Relaxed crystal structures

TbVO4 (I41/a), relaxed in r2SCAN:
{"group": "I4_1/a", "origin": 2, "cell": {"a": 5.038, "c": 11.249}, "sites": [["Tb", "4a", 0, 0.25, 0.125], ["V", "4b", 0, 0.25, 0.625], ["O", "16f", 0.1434, -0.0032, 0.7052]]}
